Relaxed surfaces of ThUGaAl3 (R3m)

Miller indices refer to the conventional cell with roughly a = 5.6 Å, c = 13.7 Å. A slab's termination, or an adsorbate's site, needn't be the most stable one. Unless it was free, the lattice is the bulk crystal's, which may come from another functional.

A (0001) slab with H added as an adsorbate (Al12Ga4HTh4U4, net moment 0.1 μB), relaxed in RPBE with the first 12 atoms held:
25
Lattice="5.6073 0 0 0 9.7427 0 0 0 23.1489" pbc="T T F"
Al 2.804 0.008 6.646
Al 1.396 2.459 6.642
Al 4.211 2.459 6.642
Al 0 4.879 6.646
Al 1.408 7.331 6.642
Al 4.2 7.331 6.642
U 0 0.012 8.252
U 2.804 4.883 8.252
Ga 2.804 1.638 8.855
Ga 0 6.509 8.855
Th 0 3.255 9.48
Th 2.804 8.127 9.48
Al 1.382 0.827 11.17
Al 4.222 0.835 11.168
Al 2.811 3.286 11.181
Al 1.422 5.685 11.173
Al 4.206 5.699 11.196
Al 5.603 8.162 11.173
U 0.001 3.271 12.787
U 2.78 8.142 12.822
Ga 5.562 0.085 13.616
Ga 2.87 4.864 13.622
Th 2.787 1.658 13.84
Th 0.129 6.58 13.894
H 1.96 7.659 14.779
